Relaxed structures from a DFT study of self-trapped holes (a peroxide at charge +2) in amorphous In-Ga-Zn oxide (In:Ga:Zn = 4:2:3)

They can include metastable forms and reference structures, such as a clean host or a free molecule. Learned potentials proposed many of the starting structures, and made any amorphous part.

A periodic cell (Ga16In32O96Zn24, charge +2), relaxed in r2SCAN:
168
Lattice="13.0345 0 0 0 13.0345 0 0 0 13.0345" pbc="T T T"
Zn 8.777 0.03 0.007
In 11.671 2.718 0.02
In 12.507 6.4 0.017
O 5.124 5.738 0.052
O 10.759 7.679 0.232
O 12.85 4.398 0.307
In 8.214 4.217 0.364
O 0.144 1.271 0.584
O 5.765 0.302 0.816
In 3.222 5.61 0.904
Zn 9.08 7.054 0.944
O 7.652 8.478 0.853
O 8.099 11.437 0.912
O 6.357 3.359 1.001
Zn 1.62 8.409 1.247
In 12.118 12.49 1.244
O 12.58 10.383 1.435
O 3.069 0.896 1.636
O 8.368 1.162 1.594
O 4.557 10.152 1.599
Ga 6.636 1.65 1.671
Zn 11.391 8.839 1.672
O 12.911 7.509 1.835
In 6.151 11.514 1.764
Ga 1.346 1.248 1.973
O 11.16 2.94 2.084
O 8.651 5.479 2.06
O 0.877 10.173 2.06
O 2.972 7.345 2.164
O 3.495 4.311 2.465
Zn 5.329 3.958 2.578
Zn 9.205 11.342 2.63
Zn 7.848 8.974 2.735
O 9.926 9.398 2.795
O 0.476 12.814 2.84
In 9.827 1.638 2.95
O 10.609 12.641 2.963
Zn 12.518 3.631 3.132
Zn 4.132 0.773 3.306
O 5.7 1.965 3.251
O 1.099 2.497 3.261
Zn 3.907 10.374 3.412
O 7.422 10.78 3.362
O 4.983 12.045 3.557
Ga 7.848 5.684 3.688
Ga 0.72 11.205 3.665
In 0.097 6.887 3.789
Ga 3.317 7.555 3.947
O 7.614 7.539 3.95
O 6.267 4.801 4.05
O 0.563 4.934 4.088
O 8.507 2.778 4.235
In 2.526 3.972 4.232
O 4.471 8.867 4.518
O 1.588 7.991 4.612
O 2.308 10.888 4.585
O 12.615 10.166 4.693
O 2.97 0.904 4.846
Zn 0.987 1.279 4.831
O 10.981 1.779 4.797
O 11.38 7.306 4.775
In 10.693 9.264 4.767
Zn 6.305 11.292 4.85
O 3.364 6.009 4.962
In 6.517 2.566 5.087
In 11.134 12.756 5.23
O 11.21 4.553 5.325
O 8.695 5.484 5.318
O 9.842 11.074 5.261
Ga 9.916 3.225 5.351
O 4.213 3.351 5.412
Zn 3.365 12.224 5.635
Ga 7.591 7.971 5.738
O 0.128 12.843 5.689
O 1.405 2.965 5.921
In 5.144 5.298 5.879
Ga 10.327 6.212 5.865
In 1.271 9.514 5.957
O 7.114 9.766 6.078
O 6.927 0.823 6.236
In 13.032 4.394 6.337
O 9.388 8.049 6.347
O 5 11.404 6.355
O 6.12 7.188 6.577
In 5.041 9.189 6.621
Zn 2.526 6.702 6.707
In 3.162 2.095 6.81
O 6.477 3.841 6.778
O 2.959 8.658 7.027
In 8.681 11.003 6.95
O 9.288 3.193 7.088
O 0.767 6.117 7.137
Zn 8.108 4.976 7.162
O 10.198 12.997 7.179
O 2.884 0.001 7.427
O 0.542 10.467 7.615
In 0.94 12.469 7.633
In 8.494 1.251 7.671
O 3.925 5.65 7.656
O 10.03 5.77 7.666
In 5.611 12.912 7.731
O 4.828 1.901 8.139
Ga 9.897 8.088 8.245
O 12.268 3.977 8.302
O 11.727 8.02 8.303
O 7.693 12.28 8.311
Ga 10.425 3.949 8.478
O 9.341 9.884 8.505
Ga 6.059 3.374 8.611
O 2.274 2.757 8.743
Ga 11.108 0.398 8.786
O 12.903 0.716 8.808
O 7.064 5.181 8.804
O 5.106 9.38 8.784
Zn 2.917 4.595 8.987
In 12.926 6.393 9.079
In 3.009 8.981 9.132
Zn 12.839 9.435 9.054
O 10.133 1.893 9.162
O 7.254 2.073 9.219
Zn 0.361 2.619 9.207
In 5.294 6.331 9.157
O 1.18 8.082 9.61
O 5.061 12.556 9.705
Zn 3.685 1.876 9.847
O 4.784 4.205 9.82
O 9.37 7.533 9.92
O 10.693 12.111 9.945
O 2.307 10.779 9.962
In 8.731 11.344 10.038
O 9.684 4.306 10.084
O 1.455 5.223 10.087
O 3.751 7.285 10.128
In 8.298 5.81 10.417
Ga 6.015 9.174 10.37
O 6.6 7.364 10.487
Ga 3.481 12.049 10.474
Zn 6.383 0.639 10.658
In 8.794 2.459 10.751
O 12.322 9.836 10.889
O 2.596 0.622 11.026
O 12.087 6.661 11.034
Zn 2.103 7.028 11.045
O 7.221 10.362 11.003
O 8.183 0.336 11.211
O 0.04 2.509 11.189
In 10.801 8.34 11.185
O 4.998 1.815 11.421
O 7.296 3.87 11.482
Ga 11.377 11.443 11.536
Zn 0.713 0.711 11.605
Zn 1.084 10.376 11.586
O 9.874 10.203 11.724
In 1.298 4.109 11.844
In 5.235 3.872 11.967
O 5.147 8.971 12.041
O 0.097 12.002 12.098
O 3.955 11.677 12.236
O 8.184 6.166 12.493
O 9.671 2.862 12.646
O 3.169 3.815 12.61
In 6.315 7.321 12.658
O 2.225 9.254 12.657
Zn 8.187 9.974 12.692
In 3.946 0.679 12.84
O 1.629 6.374 12.775
Ga 3.901 9.969 12.934
O 10.681 12.697 12.852

A periodic cell (Ga16In32O96Zn24, charge +2), relaxed in HSE06:
168
Lattice="13.0345 0 0 0 13.0345 0 0 0 13.0345" pbc="T T T"
Zn 8.766 0.024 0.008
O 5.121 5.742 0.045
In 12.531 6.417 0.01
In 11.672 2.758 0.053
O 12.859 4.421 0.246
O 10.771 7.665 0.219
In 8.203 4.208 0.352
O 0.1 1.276 0.597
O 7.661 8.456 0.838
O 5.744 0.313 0.873
In 3.227 5.623 0.909
Zn 9.085 7.03 0.91
O 8.075 11.431 0.909
O 6.356 3.367 1.017
Zn 1.63 8.387 1.237
In 12.114 12.474 1.237
O 12.585 10.376 1.45
O 3.04 0.913 1.615
O 8.366 1.181 1.587
O 4.571 10.169 1.596
Ga 6.637 1.667 1.689
Zn 11.391 8.828 1.664
O 12.904 7.492 1.85
In 6.151 11.52 1.779
Ga 1.319 1.253 1.974
O 8.632 5.47 2.041
O 11.152 2.973 2.103
O 0.844 10.154 2.072
O 2.986 7.349 2.182
O 3.486 4.33 2.473
Zn 5.321 3.966 2.596
Zn 9.203 11.34 2.619
Zn 7.859 8.965 2.721
O 9.937 9.402 2.802
O 0.473 12.794 2.813
In 9.821 1.654 2.94
O 10.589 12.66 2.97
Zn 12.481 3.613 3.235
Zn 4.13 0.774 3.28
O 5.701 1.977 3.269
O 1.082 2.497 3.265
Zn 3.909 10.376 3.409
O 7.42 10.771 3.356
O 4.983 12.045 3.565
Ga 7.853 5.68 3.681
Ga 0.711 11.2 3.664
In 0.102 6.888 3.797
O 7.647 7.534 3.954
Ga 3.319 7.556 3.962
O 6.268 4.818 4.059
O 0.574 4.947 4.116
O 8.495 2.764 4.231
In 2.519 3.981 4.234
O 4.459 8.879 4.533
O 1.589 7.971 4.644
O 2.3 10.898 4.583
O 12.635 10.14 4.698
O 2.981 0.913 4.832
Zn 1.009 1.278 4.834
O 10.957 1.801 4.784
O 11.388 7.311 4.781
In 10.714 9.27 4.759
Zn 6.299 11.278 4.848
O 3.376 6.015 4.973
In 6.524 2.572 5.093
In 11.101 12.79 5.221
Ga 9.892 3.256 5.34
O 11.238 4.541 5.322
O 8.737 5.423 5.283
O 9.873 11.066 5.287
O 4.193 3.369 5.42
Zn 3.372 12.236 5.633
Ga 7.591 7.992 5.73
O 0.091 12.849 5.655
O 1.402 2.966 5.923
In 5.142 5.302 5.883
Ga 10.334 6.204 5.851
In 1.296 9.523 5.951
O 7.119 9.781 6.081
O 6.935 0.849 6.253
O 9.383 8.032 6.346
In 0.004 4.387 6.366
O 5.004 11.416 6.371
O 6.123 7.202 6.547
In 5.047 9.191 6.63
Zn 2.534 6.703 6.714
In 3.158 2.1 6.804
O 6.47 3.85 6.773
O 2.968 8.664 7.034
In 8.694 11.001 6.951
O 9.288 3.186 7.082
Zn 8.113 4.972 7.155
O 0.791 6.082 7.186
O 10.187 13.008 7.173
O 2.829 0.023 7.397
O 10.031 5.754 7.644
O 0.571 10.475 7.603
In 0.901 12.48 7.583
In 8.495 1.258 7.678
O 3.941 5.655 7.667
In 5.636 12.921 7.727
O 4.823 1.9 8.122
Ga 9.907 8.085 8.235
O 12.256 3.928 8.289
O 11.734 8.016 8.308
O 7.704 12.274 8.301
Ga 10.422 3.946 8.466
O 9.344 9.877 8.494
Ga 6.053 3.372 8.603
O 2.276 2.754 8.747
Ga 11.083 0.389 8.79
O 12.875 0.692 8.787
O 7.059 5.186 8.8
O 5.11 9.382 8.783
Zn 2.916 4.587 8.985
Zn 12.849 9.443 9.038
In 12.957 6.427 9.098
In 3.022 8.98 9.129
O 10.107 1.879 9.165
O 7.247 2.075 9.212
Zn 0.355 2.586 9.202
In 5.288 6.305 9.184
O 1.198 8.098 9.616
O 5.045 12.599 9.685
Zn 3.682 1.843 9.838
O 4.791 4.2 9.824
O 9.388 7.517 9.907
O 2.344 10.757 9.987
In 8.725 11.322 10.025
O 10.665 12.111 9.955
O 9.66 4.298 10.06
O 1.469 5.239 10.107
O 3.764 7.296 10.126
In 8.302 5.811 10.399
Ga 6.012 9.158 10.369
O 6.599 7.355 10.486
Ga 3.498 12.042 10.482
Zn 6.377 0.669 10.653
In 8.791 2.461 10.753
O 12.315 9.836 10.876
O 2.6 0.597 11.046
O 12.108 6.68 11.034
O 7.22 10.353 10.982
Zn 2.124 7.029 11.055
O 8.172 0.359 11.22
O 0.063 2.498 11.189
In 10.807 8.331 11.175
O 4.976 1.819 11.445
O 7.283 3.84 11.494
Ga 11.361 11.424 11.533
Zn 0.712 0.702 11.62
Zn 1.082 10.378 11.579
O 9.865 10.172 11.701
In 1.303 4.09 11.823
In 5.228 3.87 11.972
O 5.162 8.961 12.046
O 0.076 11.998 12.101
O 4.014 11.676 12.229
O 8.174 6.144 12.468
O 9.69 2.893 12.635
O 3.161 3.866 12.601
In 6.321 7.308 12.651
O 2.236 9.298 12.682
Zn 8.178 9.974 12.682
In 3.954 0.657 12.85
O 1.643 6.445 12.812
Ga 3.923 9.973 12.933
O 10.658 12.615 12.882

A periodic cell (Ga16In32O96Zn24), relaxed in r2SCAN:
168
Lattice="13.0345 0 0 0 13.0345 0 0 0 13.0345" pbc="T T T"
Zn 8.891 0.163 0.02
O 5.068 5.78 0.013
In 12.499 6.376 0.122
O 10.721 7.604 0.254
In 8.141 4.259 0.386
O 0.339 1.186 0.522
O 12.788 4.321 0.524
O 11.747 10.76 0.623
O 5.802 0.297 0.758
O 7.609 8.54 0.79
In 3.208 5.603 0.926
Zn 9.012 7.089 0.943
O 8.208 11.534 0.859
O 6.294 3.364 1
Zn 1.667 8.633 1.323
Zn 11.323 9.098 1.408
O 4.81 10.024 1.42
In 12.001 12.644 1.389
O 8.367 1.274 1.62
O 3.169 0.847 1.666
Ga 6.612 1.651 1.653
In 6.207 11.527 1.694
O 12.912 7.78 1.764
Ga 1.429 1.143 1.97
O 11.295 2.664 2.054
O 8.646 5.492 2.073
O 2.834 7.271 2.196
O 1.966 10.203 2.394
O 3.458 4.266 2.453
Zn 12.757 3.72 2.591
Zn 5.272 3.889 2.601
Zn 9.236 11.356 2.591
Zn 7.802 9.004 2.692
O 9.877 9.411 2.731
O 0.508 12.745 2.874
In 9.805 1.689 3.022
Zn 3.767 10.331 3.124
O 10.557 12.684 3.066
O 1.155 2.462 3.2
O 5.725 1.914 3.278
O 7.438 10.83 3.313
Zn 4.15 0.712 3.374
O 4.91 11.941 3.457
Ga 7.767 5.698 3.65
Ga 0.946 11.101 3.599
In 0.08 6.976 3.672
O 7.384 7.546 3.815
O 0.494 4.978 3.908
O 6.23 4.764 4.03
Ga 3.232 7.574 3.95
In 2.476 3.993 4.22
O 8.523 2.958 4.262
O 4.369 8.924 4.434
O 12.648 10.125 4.503
O 11.378 7.346 4.71
In 10.695 9.323 4.662
Zn 0.969 1.293 4.799
O 1.534 7.904 4.764
Zn 6.211 11.217 4.755
O 2.971 0.907 4.894
O 10.884 1.772 4.901
O 3.351 5.999 4.929
O 2.176 11 5
In 6.547 2.582 5.1
O 9.861 11.102 5.338
In 11.124 12.77 5.344
Ga 9.928 3.245 5.429
O 4.199 3.347 5.397
O 11.08 4.675 5.422
O 8.507 5.786 5.356
Ga 7.576 7.857 5.633
Ga 10.243 6.366 5.81
Zn 3.365 12.249 5.77
O 0.069 13.011 5.82
O 1.37 3.035 5.866
In 5.117 5.266 5.855
In 1.162 9.508 6.026
O 7.013 9.679 5.95
O 7.029 0.858 6.236
O 9.362 8.264 6.166
In 12.964 4.441 6.254
O 5.05 11.439 6.368
In 4.958 9.195 6.499
O 6.075 7.168 6.569
Zn 2.478 6.694 6.664
In 3.134 2.117 6.812
O 6.516 3.872 6.766
In 8.591 10.746 6.907
O 2.928 8.653 7.056
O 9.313 3.217 7.174
Zn 8.144 5.011 7.24
O 0.744 6.083 7.164
O 10.323 0 7.339
O 2.858 0.04 7.534
O 3.934 5.677 7.618
O 9.833 6.095 7.615
O 0.34 10.484 7.642
In 8.572 1.168 7.703
In 0.925 12.459 7.662
In 5.705 12.942 7.725
O 4.865 1.872 8.071
O 12.246 3.973 8.278
Ga 9.875 7.923 8.281
O 7.769 12.181 8.263
O 11.712 7.959 8.444
O 9.269 9.725 8.52
Ga 6.067 3.371 8.593
Ga 10.488 3.634 8.621
O 2.303 2.847 8.676
O 5.198 9.079 8.691
O 6.966 5.202 8.817
O 12.979 0.737 8.922
In 5.391 6.634 8.87
Ga 11.202 0.335 8.974
Zn 2.984 4.713 9.053
In 12.932 6.324 9.129
Zn 12.839 9.397 9.117
O 7.294 2.062 9.174
Zn 0.445 2.672 9.203
In 3.055 8.872 9.167
O 10.203 1.85 9.314
O 1.199 8.03 9.627
O 5.146 12.457 9.678
Zn 3.749 2.013 9.823
O 4.717 3.993 9.809
O 2.422 10.73 9.871
O 9.575 4.303 9.995
O 9.353 7.464 10.012
In 8.86 11.265 10.011
O 1.427 5.144 10.122
O 3.723 7.073 10.055
O 10.782 12.049 10.134
Ga 6.117 9.233 10.303
O 6.631 7.412 10.443
Ga 3.488 12.104 10.387
In 8.207 5.79 10.452
Zn 6.391 0.524 10.722
In 8.71 2.479 10.802
O 2.658 0.693 10.926
O 12.383 9.645 10.986
O 7.226 10.472 10.983
O 12.107 6.518 11.113
Zn 2.095 6.973 11.073
O 8.206 0.383 11.237
O 0.007 2.558 11.194
In 10.825 8.217 11.203
O 5.069 1.78 11.447
Zn 0.743 0.736 11.504
O 7.233 3.923 11.47
Zn 1.181 10.363 11.518
O 9.87 10.133 11.67
Ga 11.526 11.218 11.741
O 0.206 12.002 11.727
O 5.072 8.981 11.835
In 5.182 3.882 11.936
In 1.241 4.099 11.947
O 3.889 11.711 12.185
O 8.073 6.196 12.525
O 9.64 3.08 12.609
O 3.152 3.76 12.631
In 6.24 7.383 12.601
O 2.277 9.199 12.596
Zn 8.226 10.024 12.679
In 3.934 0.699 12.817
O 1.589 6.228 12.762
O 10.812 0.397 12.912
Ga 3.935 9.995 12.853
In 11.59 2.462 12.993

A periodic cell (Ga16In32O96Zn24, charge +1, net moment 1 μB), relaxed in r2SCAN:
168
Lattice="13.0345 0 0 0 13.0345 0 0 0 13.0345" pbc="T T T"
In 11.674 2.716 0.031
O 5.12 5.739 0.02
In 12.534 6.436 0.057
O 12.836 4.419 0.321
O 10.779 7.718 0.257
In 8.211 4.226 0.365
O 0.125 1.249 0.592
O 5.76 0.295 0.794
O 7.646 8.484 0.84
In 3.238 5.543 0.915
Zn 9.095 7.075 0.949
O 8.134 11.455 0.909
O 6.348 3.364 1
Zn 1.716 8.402 1.254
In 12.038 12.507 1.283
O 4.709 10.05 1.546
O 3.061 0.879 1.63
O 8.365 1.205 1.555
Zn 11.421 8.994 1.592
Ga 6.625 1.648 1.65
O 12.482 10.538 1.701
In 6.176 11.511 1.738
O 12.974 7.599 1.831
Ga 1.325 1.17 1.988
O 11.151 2.938 2.089
O 8.649 5.489 2.056
O 3.001 7.223 2.175
O 2.029 10.004 2.324
O 3.487 4.192 2.442
Zn 5.329 3.93 2.596
Zn 7.826 8.962 2.734
Zn 9.215 11.317 2.65
O 9.875 9.367 2.78
O 0.506 12.749 2.875
In 9.788 1.665 2.958
O 10.549 12.681 2.989
Zn 12.528 3.601 3.138
O 5.706 1.918 3.249
Zn 3.671 10.422 3.227
Ga 0.655 10.895 3.183
Zn 4.12 0.741 3.295
O 1.089 2.445 3.267
O 7.411 10.784 3.353
O 4.894 11.964 3.479
Ga 7.847 5.673 3.687
In 0.126 6.908 3.77
O 7.587 7.524 3.95
Ga 3.342 7.573 3.931
O 6.265 4.793 4.047
O 0.563 4.934 4.064
O 8.475 2.808 4.234
In 2.521 3.949 4.225
O 4.429 8.953 4.468
O 12.681 10.046 4.538
O 2.246 11.002 4.62
O 1.625 7.897 4.732
In 10.733 9.248 4.707
Zn 1.022 1.18 4.804
O 10.936 1.798 4.796
O 11.387 7.279 4.753
Zn 6.203 11.19 4.786
O 3.013 0.914 4.868
O 3.402 5.996 4.92
In 6.486 2.573 5.093
In 11.156 12.778 5.225
O 11.214 4.549 5.348
O 8.707 5.464 5.309
O 9.913 11.051 5.274
Ga 9.889 3.25 5.353
O 4.235 3.344 5.413
Ga 7.592 7.972 5.735
Zn 3.336 12.211 5.659
O 1.429 2.969 5.9
In 5.136 5.304 5.882
Ga 10.335 6.212 5.862
In 1.281 9.605 5.876
O 0.063 12.984 5.87
O 7.11 9.763 6.056
O 6.917 0.859 6.258
In 0.007 4.371 6.339
O 9.389 8.033 6.337
O 5.003 11.416 6.341
Zn 2.485 6.752 6.617
O 6.112 7.195 6.565
In 5.014 9.19 6.582
In 3.159 2.094 6.809
O 6.473 3.861 6.784
In 8.686 10.996 6.92
O 2.946 8.7 7.014
O 9.274 3.201 7.095
Zn 8.107 4.986 7.167
O 0.796 6.063 7.184
O 10.186 13.003 7.177
O 2.891 0.003 7.455
O 3.898 5.697 7.637
O 0.499 10.474 7.575
In 8.493 1.252 7.673
O 10.02 5.777 7.668
In 0.95 12.463 7.709
In 5.608 12.911 7.725
O 4.822 1.904 8.148
Ga 9.894 8.071 8.24
O 12.261 3.945 8.298
O 11.725 8.003 8.312
O 7.691 12.268 8.293
Ga 10.423 3.947 8.474
O 9.317 9.865 8.486
Ga 6.054 3.379 8.607
O 2.26 2.777 8.738
Ga 11.11 0.394 8.78
O 7.06 5.195 8.807
O 5.114 9.376 8.759
O 12.909 0.686 8.926
Zn 2.884 4.629 8.938
Zn 12.837 9.44 9.023
In 5.284 6.341 9.14
In 12.945 6.406 9.1
In 3.009 8.991 9.107
O 10.134 1.89 9.162
O 7.253 2.082 9.221
Zn 0.351 2.611 9.226
O 1.185 8.104 9.624
O 5.072 12.537 9.707
Zn 3.669 1.91 9.847
O 4.77 4.213 9.8
O 9.379 7.535 9.931
O 2.301 10.804 9.921
O 10.681 12.094 9.923
In 8.727 11.333 10.018
O 9.677 4.31 10.075
O 1.465 5.244 10.1
O 3.755 7.305 10.123
Ga 6.017 9.175 10.347
In 8.295 5.816 10.42
O 6.6 7.365 10.479
Ga 3.476 12.063 10.467
Zn 6.379 0.644 10.646
In 8.798 2.463 10.751
O 12.316 9.839 10.863
O 2.591 0.636 11.016
O 7.229 10.352 11.001
O 12.106 6.673 11.065
Zn 2.123 7.064 11.071
O 8.178 0.342 11.198
O 0.045 2.526 11.211
In 10.813 8.346 11.191
O 4.997 1.819 11.412
O 7.296 3.878 11.481
Ga 11.382 11.466 11.526
Zn 0.692 0.707 11.599
Zn 1.085 10.368 11.555
O 9.887 10.218 11.734
In 5.235 3.878 11.944
In 1.29 4.135 11.856
O 5.128 8.97 12.003
O 0.105 11.986 12.066
O 3.912 11.68 12.242
O 8.192 6.178 12.497
O 9.678 2.897 12.635
O 3.17 3.785 12.591
O 2.236 9.213 12.595
In 6.31 7.332 12.65
Zn 8.2 9.982 12.694
In 3.929 0.696 12.832
O 1.653 6.344 12.777
O 10.697 12.788 12.794
Ga 3.901 9.969 12.931
Zn 8.791 0.046 13.026

A periodic cell (Ga16In32O96Zn24, charge +1, net moment 1 μB), relaxed in HSE06:
168
Lattice="13.0345 0 0 0 13.0345 0 0 0 13.0345" pbc="T T T"
In 12.565 6.461 0.039
In 11.672 2.762 0.064
O 12.855 4.447 0.24
O 10.808 7.719 0.252
In 8.205 4.235 0.35
O 0.082 1.268 0.604
O 5.759 0.33 0.838
O 7.655 8.467 0.823
In 3.249 5.559 0.902
Zn 9.108 7.069 0.915
O 8.128 11.459 0.911
O 6.35 3.394 1.008
Zn 1.742 8.32 1.26
In 12.043 12.492 1.278
O 8.367 1.24 1.544
O 4.804 10.064 1.529
O 3.039 0.914 1.596
Zn 11.443 8.991 1.611
Ga 6.632 1.689 1.663
O 12.489 10.55 1.752
In 6.196 11.549 1.762
O 12.976 7.572 1.856
Ga 1.308 1.197 1.978
O 8.631 5.497 2.039
O 11.137 2.989 2.104
O 3.056 7.218 2.196
O 3.475 4.224 2.442
O 2.04 9.977 2.446
Zn 5.319 3.951 2.611
Zn 9.223 11.314 2.641
Zn 7.819 8.964 2.72
O 9.882 9.367 2.786
In 9.784 1.687 2.941
O 0.512 12.763 2.854
O 10.533 12.705 2.997
Zn 12.48 3.586 3.249
Ga 0.621 10.931 3.247
Zn 4.12 0.756 3.261
O 5.703 1.954 3.252
O 1.069 2.463 3.259
Zn 3.818 10.365 3.259
O 7.424 10.787 3.361
O 4.931 12.008 3.499
Ga 7.849 5.686 3.68
In 0.106 6.904 3.796
Ga 3.333 7.545 3.959
O 7.623 7.533 3.965
O 6.262 4.828 4.051
O 0.566 4.946 4.098
O 8.455 2.783 4.232
In 2.51 3.952 4.219
O 4.437 8.91 4.501
O 12.672 10.004 4.565
O 2.19 10.96 4.611
O 1.615 7.882 4.738
In 10.724 9.252 4.704
O 3 0.913 4.832
Zn 1.021 1.176 4.783
O 10.917 1.828 4.774
O 11.372 7.285 4.767
Zn 6.227 11.23 4.8
O 3.391 5.98 4.945
In 6.483 2.566 5.095
In 11.095 12.816 5.216
Ga 9.86 3.278 5.338
O 11.234 4.535 5.339
O 8.741 5.408 5.278
O 9.922 11.045 5.302
O 4.221 3.343 5.403
Zn 3.329 12.203 5.599
Ga 7.582 7.992 5.742
O 0.007 12.983 5.811
O 1.425 2.967 5.895
In 5.132 5.295 5.878
Ga 10.335 6.198 5.859
In 1.28 9.579 5.89
O 7.107 9.778 6.071
O 6.911 0.858 6.259
O 4.985 11.415 6.342
In 0.009 4.36 6.362
O 9.37 8.011 6.358
Zn 2.491 6.728 6.649
O 6.109 7.2 6.556
In 5.013 9.193 6.596
In 3.15 2.083 6.784
O 6.465 3.857 6.773
In 8.685 11 6.928
O 2.95 8.682 7.025
O 9.267 3.182 7.084
Zn 8.114 4.969 7.157
O 0.794 6.04 7.219
O 10.156 13.013 7.172
O 2.836 0.009 7.395
O 3.915 5.668 7.639
O 10.035 5.742 7.649
O 0.55 10.476 7.59
In 0.903 12.481 7.621
In 8.475 1.254 7.676
In 5.606 12.907 7.706
O 4.811 1.896 8.115
Ga 9.903 8.096 8.238
O 12.248 3.877 8.273
O 11.73 8.021 8.317
O 7.683 12.264 8.289
Ga 10.419 3.928 8.457
O 9.315 9.876 8.484
Ga 6.042 3.369 8.591
O 2.263 2.754 8.736
Ga 11.077 0.385 8.78
O 7.066 5.191 8.796
O 5.109 9.382 8.757
O 12.875 0.658 8.873
Zn 2.895 4.6 8.947
Zn 12.855 9.452 9.037
In 5.295 6.316 9.134
In 12.953 6.441 9.109
In 3.018 8.973 9.111
O 10.1 1.875 9.162
O 7.24 2.084 9.212
Zn 0.347 2.565 9.206
O 1.197 8.101 9.636
O 5.04 12.591 9.675
Zn 3.665 1.845 9.824
O 4.784 4.208 9.794
O 9.403 7.526 9.917
O 10.654 12.095 9.934
O 9.659 4.3 10.049
O 2.353 10.74 10.006
In 8.714 11.326 10.015
O 1.46 5.233 10.107
O 3.757 7.273 10.079
Ga 6.017 9.158 10.336
In 8.307 5.818 10.396
O 6.606 7.355 10.458
Ga 3.498 12.038 10.488
Zn 6.37 0.675 10.628
In 8.793 2.469 10.753
O 12.318 9.84 10.877
O 2.594 0.595 11.04
Zn 2.144 6.987 11.034
O 7.222 10.343 10.984
O 12.115 6.688 11.057
O 8.162 0.367 11.204
O 0.055 2.498 11.199
In 10.817 8.345 11.189
O 4.973 1.831 11.421
O 7.291 3.86 11.486
Ga 11.362 11.455 11.53
Zn 0.693 0.693 11.625
Zn 1.085 10.377 11.599
O 9.876 10.196 11.714
In 1.286 4.083 11.819
In 5.233 3.884 11.934
O 5.111 8.931 11.968
O 0.075 11.988 12.091
O 4.036 11.693 12.232
O 8.194 6.171 12.466
O 9.696 2.935 12.622
O 3.159 3.854 12.565
In 6.319 7.327 12.631
Zn 8.19 9.992 12.692
In 3.955 0.678 12.837
O 1.681 6.476 12.819
O 2.245 9.394 12.786
O 10.676 12.728 12.824
Ga 3.983 9.993 12.945
Zn 8.78 0.052 13.028
O 5.122 5.746 13.03
